Relaxed structures from a DFT study of the aqueous cleavage of the Si-Ge bond of SiF3-GeH3 (a cluster model of SiGe) by HF2⁻; 3 further explicit waters

They can include metastable forms and fragments. Learned potentials proposed many of the starting structures.

The reactants' complex (5 F, 1 Ge, 10 H, 3 O and 1 Si atoms, charge -1, singlet), relaxed in B3LYP-D4 in a continuum of water:
20
pbc="F F F"
F 0.529 1.719 -1.14
Si -0.888 0.961 -1.13
F -1.901 2.233 -1.025
F -1.19 0.512 -2.65
Ge -1.522 -0.567 0.564
F 0.681 -0.912 -1.405
F 2.489 -0.89 0.022
O 2.209 1.065 1.889
O -0.28 2.279 1.774
O -0.478 -3.115 -2.381
H -0.325 -0.909 1.457
H -2.646 0.061 1.408
H -2.054 -1.842 -0.114
H 0.598 1.832 1.823
H 1.661 -0.907 -0.637
H 2.328 0.369 1.204
H -0.787 1.901 2.506
H -1.285 -3.2 -1.852
H -0.04 -2.31 -2.017
H 2.9 1.719 1.702

The products' complex (5 F, 1 Ge, 10 H, 3 O and 1 Si atoms, charge -1, singlet), relaxed in B3LYP-D4 in a continuum of water:
20
pbc="F F F"
F 0.028 -1.178 -2.4
Si -1.299 -1.145 -1.363
F -2.471 -1.134 -0.149
F -0.962 0.503 -1.016
Ge -0.533 1.371 2.486
F -2.381 -0.709 -2.569
F -1.561 -2.792 -1.618
O 1.463 1.682 -1.209
O -0.065 -1.623 0.017
O 2.335 -0.634 -0.08
H -0.679 -0.157 2.61
H -1.761 1.948 1.763
H -0.438 1.98 3.898
H 0.544 1.334 -1.18
H 1.478 2.395 -0.552
H 0.882 -1.255 -0.04
H -0.393 -1.423 0.91
H 0.743 1.707 1.698
H 2.163 0.245 -0.507
H 2.907 -1.115 -0.698

An intermediate (5 F, 1 Ge, 10 H, 3 O and 1 Si atoms, charge -1, singlet), relaxed in B3LYP-D4 in a continuum of water:
20
pbc="F F F"
F -1.184 -0.687 -0.121
Si -0.767 0.3 1.261
F -0.31 1.318 2.553
F 0.945 0.167 0.801
Ge -0.51 -1.725 2.619
F -0.874 1.683 0.232
F -2.418 0.468 1.648
O 1.775 0.313 -1.595
O 0.45 2.456 -1.961
O 0.122 -1.485 -2.311
H -1.834 -2.42 3.08
H 0.273 -1.561 3.963
H 0.259 -2.893 1.919
H -0.083 2.303 -1.146
H 1.336 1.212 -1.852
H -0.392 -1.277 -3.108
H 1.561 0.236 -0.611
H 0.939 3.279 -1.805
H -0.469 -1.269 -1.55
H 1.181 -0.419 -2.016

An intermediate (5 F, 1 Ge, 10 H, 3 O and 1 Si atoms, charge -1, singlet), relaxed in B3LYP-D4 in a continuum of water:
20
pbc="F F F"
F -0.631 -0.943 1.631
Si -1.279 0.668 1.624
F 0.27 1.248 1.661
F -1.869 2.268 1.651
Ge -2.505 0.248 -0.386
F -1.88 0.403 3.127
F 3.111 -1.51 0.331
O 0.863 -1.99 -0.384
O 0.849 0.001 -2.219
O 2.401 1.172 -0.24
H -2.033 1.199 -1.511
H -2.376 -1.195 -0.915
H -4.008 0.539 -0.169
H 2.816 0.322 0.007
H 0.276 -1.675 0.338
H 2.15 -1.751 0.038
H 0.006 0.473 -2.306
H 0.738 -1.329 -1.118
H 1.387 0.549 -1.597
H 1.713 1.301 0.438

An intermediate (5 F, 1 Ge, 10 H, 3 O and 1 Si atoms, charge -1, singlet), relaxed in B3LYP-D4 in a continuum of water:
20
pbc="F F F"
F 1.207 -1.508 1.219
Si 2.241 -0.434 0.571
F 2.953 -1.636 -0.341
F 3.65 -0.121 1.32
Ge -1.37 -1.845 -1.362
F 1.883 0.392 -0.798
F 1.498 0.796 1.47
O -1.913 1.001 -0.084
O -0.009 2.461 -1.089
O -1.086 0.819 2.368
H -2.273 -2.457 -2.521
H 0.03 -2.106 -2.066
H -1.356 -3.14 -0.44
H -0.126 2.67 -2.03
H -1.209 1.604 -0.508
H -1.33 -0.023 2.785
H -1.762 0.027 -0.526
H 0.744 1.84 -1.055
H -1.649 0.911 0.899
H -0.125 0.75 2.19

An intermediate (5 F, 1 Ge, 10 H, 3 O and 1 Si atoms, charge -1, singlet), relaxed in B3LYP-D4 in a continuum of water:
20
pbc="F F F"
F -2.667 0.669 -0.231
Si -1.287 -0.293 -0.457
F -0.449 0.668 0.709
F 0.212 -1.023 -0.897
Ge -1.845 -2.002 1.167
F 1.681 2.081 -1.689
F -2.036 -1.074 -1.762
O 2.604 0.168 -0.638
O -0.771 1.087 -1.763
O 1.976 0.572 1.941
H -2.167 -3.399 0.556
H -0.709 -2.296 2.192
H -3.082 -1.692 2.061
H 1.844 -0.445 -0.778
H 2.562 0.347 0.342
H 2.156 1.242 -1.211
H -1.392 1.834 -1.769
H 0.142 1.478 -1.712
H 2.179 1.446 2.309
H 1.047 0.633 1.631
